Relaxed surfaces of Pd6B (C2)

Miller indices refer to the conventional cell with roughly a = 9.9 Å, b = 5.7 Å, c = 13.9 Å, beta = 90.1°. A slab's termination, or an adsorbate's site, needn't be the most stable one. Unless it was free, the lattice is the bulk crystal's, which may come from another functional.

A (001) slab with H added as an adsorbate (B4HPd24), relaxed in r2SCAN with the first 19 atoms held:
29
Lattice="-2.8422 4.9204 0 -2.8422 -4.9204 0 0 0 26.1036" pbc="T T F"
Pd -2.929 -0.834 5.866
Pd -1.471 1.685 5.851
Pd -2.878 4.093 5.885
Pd -4.308 1.638 5.982
B -1.512 0.038 7.011
Pd -4.217 -1.692 8.219
Pd -2.82 -4.115 8.271
Pd -1.431 -1.689 8.267
Pd -2.856 0.822 8.331
B -2.759 3.989 9.47
Pd -2.791 -2.418 10.622
Pd -4.169 0 10.681
Pd -1.378 0 10.681
Pd -2.791 2.418 10.739
B -2.759 -3.989 11.892
Pd -2.849 -0.815 13.037
Pd -4.202 1.699 13.12
Pd -1.414 1.712 13.104
Pd -2.795 4.119 13.099
B -1.486 -0.014 14.323
Pd -4.293 -1.626 15.446
Pd -2.868 -4.082 15.481
Pd -1.468 -1.674 15.478
Pd -2.92 0.839 15.471
Pd -2.907 -2.445 17.723
Pd -4.314 -0.007 17.721
Pd -1.472 0.006 17.73
Pd -2.87 2.478 17.712
H -4.307 1.651 18.42

A (001) slab with H added as an adsorbate (B4HPd24, net moment 0.4 μB), relaxed in r2SCAN with the first 19 atoms held:
29
Lattice="-2.8422 4.9204 0 -2.8422 -4.9204 0 0 0 26.1036" pbc="T T F"
Pd -2.887 -2.457 5.9
Pd -4.305 0 5.901
Pd -1.463 0.002 5.897
Pd -2.872 2.467 5.911
Pd -2.861 -4.085 8.131
Pd -1.466 -1.683 8.135
Pd -2.923 0.837 8.141
Pd -4.292 -1.633 8.152
B -1.485 -0.017 9.275
Pd -4.202 1.699 10.484
Pd -1.414 1.712 10.5
Pd -2.795 4.119 10.504
Pd -2.849 -0.815 10.567
B -2.759 -3.989 11.712
Pd -4.169 0 12.923
Pd -1.378 0 12.923
Pd -2.791 2.418 12.864
Pd -2.791 -2.418 12.981
B -2.759 3.989 14.134
Pd -2.823 -4.113 15.328
Pd -1.433 -1.687 15.334
Pd -2.862 0.83 15.282
Pd -4.221 -1.687 15.381
B -1.503 0.035 16.572
Pd -4.329 1.649 17.637
Pd -2.986 -0.774 17.735
Pd -2.92 4.117 17.73
Pd -1.556 1.703 17.755
H -2.848 -2.48 18.391

A (001) slab with H added as an adsorbate (B4HPd24), relaxed in r2SCAN with the first 19 atoms held:
29
Lattice="-2.8422 4.9204 0 -2.8422 -4.9204 0 0 0 26.1036" pbc="T T F"
Pd -2.929 -0.834 5.866
Pd -1.471 1.685 5.851
Pd -2.878 4.093 5.885
Pd -4.308 1.638 5.982
B -1.512 0.038 7.011
Pd -4.217 -1.692 8.219
Pd -2.82 -4.115 8.271
Pd -1.431 -1.689 8.267
Pd -2.856 0.822 8.331
B -2.759 3.989 9.47
Pd -2.791 -2.418 10.622
Pd -4.169 0 10.681
Pd -1.378 0 10.681
Pd -2.791 2.418 10.739
B -2.759 -3.989 11.892
Pd -2.849 -0.815 13.037
Pd -4.202 1.699 13.12
Pd -1.414 1.712 13.104
Pd -2.795 4.119 13.099
B -1.486 -0.013 14.324
Pd -4.284 -1.629 15.439
Pd -2.854 -4.089 15.471
Pd -1.449 -1.678 15.469
Pd -2.915 0.838 15.475
Pd -2.89 -2.451 17.675
Pd -4.328 -0.005 17.739
Pd -2.875 2.493 17.731
Pd -1.448 -0.006 17.753
H -2.898 0.832 18.418

A (001) slab with O added as an adsorbate (B4OPd24), relaxed in r2SCAN with the first 19 atoms held:
29
Lattice="-2.8422 4.9204 0 -2.8422 -4.9204 0 0 0 26.1036" pbc="T T F"
Pd -2.929 -0.834 5.866
Pd -1.471 1.685 5.851
Pd -2.878 4.093 5.885
Pd -4.308 1.638 5.982
B -1.512 0.038 7.011
Pd -4.217 -1.692 8.219
Pd -2.82 -4.115 8.271
Pd -1.431 -1.689 8.267
Pd -2.856 0.822 8.331
B -2.759 3.989 9.47
Pd -2.791 -2.418 10.622
Pd -4.169 0 10.681
Pd -1.378 0 10.681
Pd -2.791 2.418 10.739
B -2.759 -3.989 11.892
Pd -2.849 -0.815 13.037
Pd -4.202 1.699 13.12
Pd -1.414 1.712 13.104
Pd -2.795 4.119 13.099
B -1.483 -0.014 14.316
Pd -2.862 -4.084 15.472
Pd -1.457 -1.675 15.467
Pd -4.281 -1.625 15.515
Pd -2.913 0.841 15.462
Pd -2.926 -2.43 17.742
Pd -4.304 -0.046 17.738
Pd -1.464 0.003 17.711
Pd -2.828 2.494 17.724
O -4.291 1.65 18.771

A (001) slab with O added as an adsorbate (B4OPd24), relaxed in r2SCAN with the first 19 atoms held:
29
Lattice="-2.8422 4.9204 0 -2.8422 -4.9204 0 0 0 26.1036" pbc="T T F"
Pd -2.929 -0.834 5.866
Pd -1.471 1.685 5.851
Pd -2.878 4.093 5.885
Pd -4.308 1.638 5.982
B -1.512 0.038 7.011
Pd -4.217 -1.692 8.219
Pd -2.82 -4.115 8.271
Pd -1.431 -1.689 8.267
Pd -2.856 0.822 8.331
B -2.759 3.989 9.47
Pd -2.791 -2.418 10.622
Pd -4.169 0 10.681
Pd -1.378 0 10.681
Pd -2.791 2.418 10.739
B -2.759 -3.989 11.892
Pd -2.849 -0.815 13.037
Pd -4.202 1.699 13.12
Pd -1.414 1.712 13.104
Pd -2.795 4.119 13.099
B -1.484 -0.021 14.328
Pd -4.29 -1.636 15.441
Pd -2.869 -4.08 15.48
Pd -1.462 -1.682 15.473
Pd -2.917 0.84 15.468
Pd -4.305 0.003 17.678
Pd -2.825 2.446 17.732
Pd -2.945 -2.483 17.75
Pd -1.467 0.087 17.766
O -1.462 -1.634 18.745
